Relaxed surfaces of LiBC2O6 (C2)

Miller indices refer to the conventional cell with roughly a = 6.3 Å, b = 5.4 Å, c = 6.3 Å, beta = 96.0°. A slab's termination, or an adsorbate's site, needn't be the most stable one. Unless it was free, the lattice is the bulk crystal's, which may come from another functional.

A (001) slab (6 B, 12 C, 6 Li and 36 O atoms), relaxed in r2SCAN:
60
Lattice="5.4012 0 0 0 6.3217 0 0 0 32.7748" pbc="T T F"
O 3.392 4.86 8.059
Li 1.731 5.779 8.134
O 0.681 1.431 8.181
O 5.322 4.156 8.888
C 4.255 4.955 8.914
O 2.63 0.935 9.022
C 1.554 1.736 8.967
O 1.628 2.745 9.799
O 4.292 5.807 9.914
B 0.686 3.828 10.089
B 3.431 0.637 10.194
O 1.571 5 10.382
O 4.354 1.738 10.474
O 5.288 3.557 11.284
O 2.593 0.372 11.377
C 4.447 2.549 11.479
C 1.728 5.69 11.486
O 3.882 2.487 12.566
O 1.18 5.524 12.562
Li 2.78 1.029 13.275
Li 0 4.136 13.263
O 1.153 2.718 13.984
O 3.9 5.917 13.972
C 1.721 2.611 15.061
C 4.441 5.787 15.06
O 2.598 1.622 15.197
O 5.294 4.78 15.203
O 4.296 0.199 16.128
O 1.591 3.354 16.123
B 3.4 1.338 16.387
B 0.7 4.493 16.388
O 1.595 5.632 16.647
O 4.292 2.477 16.652
O 2.594 1.051 17.572
O 5.299 4.209 17.578
C 1.741 0.044 17.715
C 4.422 3.22 17.714
O 3.854 3.113 18.791
O 1.199 6.235 18.803
Li 2.701 1.695 19.512
Li 0.08 4.801 19.5
O 3.88 0.307 20.213
O 1.182 3.344 20.209
C 4.428 0.141 21.289
C 1.746 3.282 21.295
O 5.294 5.459 21.397
O 2.587 2.274 21.491
O 1.653 4.092 22.3
O 4.272 0.831 22.393
B 0.73 5.194 22.581
B 3.387 2.003 22.686
O 1.591 0.024 22.861
O 4.328 3.086 22.976
C 4.254 4.095 23.807
O 5.331 4.896 23.752
C 1.555 0.876 23.86
O 2.621 1.675 23.887
Li 4.432 0.052 24.641
O 3.381 4.4 24.594
O 0.692 0.971 24.715

A (001) slab (3 B, 6 C, 3 Li and 18 O atoms), relaxed in r2SCAN with the first 14 atoms held:
30
Lattice="4.1574 0 0 0.6489 4.1065 0 0 0 32.0648" pbc="T T F"
C 3.549 1.659 11.476
O 4 1.312 12.558
Li 1.665 1.375 13.268
O 2.013 3.166 13.978
C 1.74 3.665 15.06
O 1.287 0.865 15.2
O 1.267 3.081 16.125
B 0.981 1.662 16.387
O 3.693 1.602 16.65
O 1.721 1.236 17.575
C 3.042 1.226 17.715
O 3.492 0.878 18.796
Li 1.158 0.942 19.507
O 1.505 2.732 20.217
Li 2.638 1.778 7.232
O 2.828 3.564 7.846
O 1.798 1.301 8.944
C 2.365 4.084 8.865
O 1.758 3.521 9.857
B 1.483 2.098 10.158
O 4.202 2.042 10.4
O 2.227 1.665 11.317
C 1.187 3.24 21.296
O 0.718 0.44 21.416
O 0.68 2.662 22.329
B 0.398 1.238 22.63
O 3.12 1.21 22.88
O 1.142 0.81 23.793
C 2.44 0.643 23.858
O 3.581 4.105 24.766

A (10-1) slab (5 B, 10 C, 5 Li and 30 O atoms), relaxed in r2SCAN:
50
Lattice="5.4012 0 0 0 8.4194 0 0 0 26.0719" pbc="T T F"
O 3.411 5.318 7.56
O 3.919 0.834 7.827
O 5.294 7.498 7.759
C 4.051 4.746 8.4
C 4.425 8.299 8.365
Li 2.862 2.262 8.582
B 0.419 6.523 8.617
O 0.003 5.264 8.75
O 3.851 3.751 9.138
O 1.505 6.978 9.384
O 4.244 7.877 9.618
O 1.14 2.664 10.112
O 2.599 1.062 10.157
Li 5.364 4.128 10.5
C 1.712 6.582 10.634
B 3.412 8.402 10.697
C 1.699 1.808 10.781
O 1.13 5.691 11.222
O 2.624 7.295 11.267
O 4.324 0.512 11.719
O 1.542 1.519 12.039
O 5.242 3.18 12.42
O 3.833 4.85 12.438
C 4.41 0.264 13
B 0.642 2.123 13.036
Li 2.767 6.332 13.036
C 4.41 3.981 13.071
O 3.833 7.815 13.634
O 5.242 1.066 13.652
O 1.542 2.726 14.033
O 4.324 3.733 14.353
O 2.624 5.37 14.805
O 1.13 6.973 14.85
C 1.699 2.438 15.291
B 3.412 4.263 15.375
C 1.712 6.083 15.438
Li 5.364 0.117 15.572
O 2.599 3.184 15.915
O 1.14 1.582 15.959
O 4.244 4.788 16.454
O 1.505 5.687 16.687
O 3.851 0.495 16.934
O 0.003 7.4 17.322
Li 2.862 1.984 17.49
B 0.419 6.142 17.455
C 4.425 4.366 17.707
C 4.051 7.919 17.672
O 3.919 3.411 18.245
O 5.294 5.167 18.313
O 3.411 7.347 18.512

A (100) slab (4 B, 8 C, 4 Li and 24 O atoms), relaxed in r2SCAN:
40
Lattice="5.4012 0 0 0 6.2739 0 0 0 28.9544" pbc="T T F"
O 4.71 3.745 6.854
C 4.494 2.857 7.56
O 4.3 1.937 8.252
O 2.627 4.063 9.243
Li 2.812 2.328 9.885
O 2.534 0.108 10.025
B 3.057 5.01 9.967
O 4.16 4.978 10.925
C 1.752 0.334 11.067
O 1.337 1.465 11.289
O 4.012 2.754 11.357
C 4.456 3.876 11.565
O 1.536 5.52 11.76
O 5.311 4.016 12.564
Li 0.231 2.035 12.839
B 0.692 5.202 12.908
O 5.308 0.102 13.277
O 1.589 4.876 14.028
C 4.517 0.191 14.346
O 1.399 2.625 14.299
C 1.816 3.729 14.609
O 4.1 1.295 14.655
O 4.29 5.318 14.926
O 2.607 3.818 15.677
B 3.392 4.992 16.047
Li 2.931 1.884 16.116
O 2.61 6.178 16.391
O 4.237 4.674 17.194
C 1.756 0.043 17.39
O 1.312 1.165 17.598
O 4.037 2.455 17.665
C 4.453 3.585 17.888
O 1.46 5.215 18.03
O 5.234 3.811 18.929
B 0.357 5.183 18.987
Li 0.112 1.592 19.069
O 5.328 6.131 19.711
O 1.599 1.983 20.702
C 1.793 1.062 21.394
O 2.009 0.175 22.101

A (010) slab (8 B, 16 C, 8 Li and 48 O atoms), relaxed in r2SCAN with the first 34 atoms held:
80
Lattice="8.4194 0 0 -0.0716 9.368 0 0 0 24.8624" pbc="T T F"
C 6.574 0.059 10.597
C 6.019 4.625 10.597
C 2.329 4.743 10.597
C 1.773 9.309 10.597
O 6.867 1.322 10.733
O 5.727 3.362 10.733
O 2.621 6.006 10.733
O 1.481 8.046 10.733
O 2.725 0.581 11.154
O 1.449 4.103 11.154
O 6.899 5.265 11.154
O 5.623 8.787 11.154
B 6.297 2.342 11.627
B 2.051 7.026 11.627
Li 4.21 0 12.289
Li -0.036 4.684 12.289
O 5.225 1.756 12.431
O 7.368 2.928 12.431
O 0.98 6.44 12.431
O 3.123 7.612 12.431
C 8.142 2.283 13.297
C 4.452 2.401 13.297
C 3.896 6.967 13.297
C 0.206 7.085 13.297
O 7.849 1.02 13.434
O 4.744 3.664 13.434
O 3.604 5.704 13.434
O 0.498 8.348 13.434
O 3.572 1.761 13.854
O 0.602 2.923 13.854
O 7.745 6.445 13.854
O 4.776 7.607 13.854
B 0 0 14.328
B 4.174 4.684 14.328
O 7.963 1.058 7.978
O 5.858 1.655 7.976
O 2.489 7.713 7.976
O 0.385 8.31 7.978
O 4.8 3.661 8.076
O 3.548 5.707 8.076
C 7.174 2.088 8.184
C 1.174 7.28 8.184
C 4.74 2.376 8.28
C 3.608 6.992 8.28
O 7.5 3.202 8.451
O 0.848 6.166 8.451
O 3.777 1.738 8.646
O 4.571 7.63 8.646
B 0 0 8.844
B 4.174 4.684 8.915
O 1.085 0.58 9.719
Li 2.307 2.232 9.745
Li 6.041 7.136 9.745
O 7.263 8.788 9.719
O 3.115 4.082 9.757
O 5.233 5.286 9.757
Li 2.055 2.322 14.963
Li 6.293 7.046 14.963
O 3.132 4.065 15.142
O 5.216 5.303 15.142
O 1.117 0.508 15.156
O 7.23 8.86 15.156
C 2.249 4.651 15.937
C 6.099 4.718 15.937
C 6.721 0.287 16.046
O 6.012 3.409 15.999
O 2.336 5.959 15.999
C 1.626 9.081 16.046
O 7.239 1.464 16.125
O 1.109 7.904 16.125
O 1.427 3.943 16.497
O 6.921 5.425 16.497
O 2.639 0.139 16.71
O 5.709 9.229 16.71
B 6.914 2.671 16.876
B 1.434 6.697 16.876
Li 4.21 0 17.541
Li -0.036 4.684 17.8
O 7.415 3.034 17.974
O 0.933 6.334 17.974
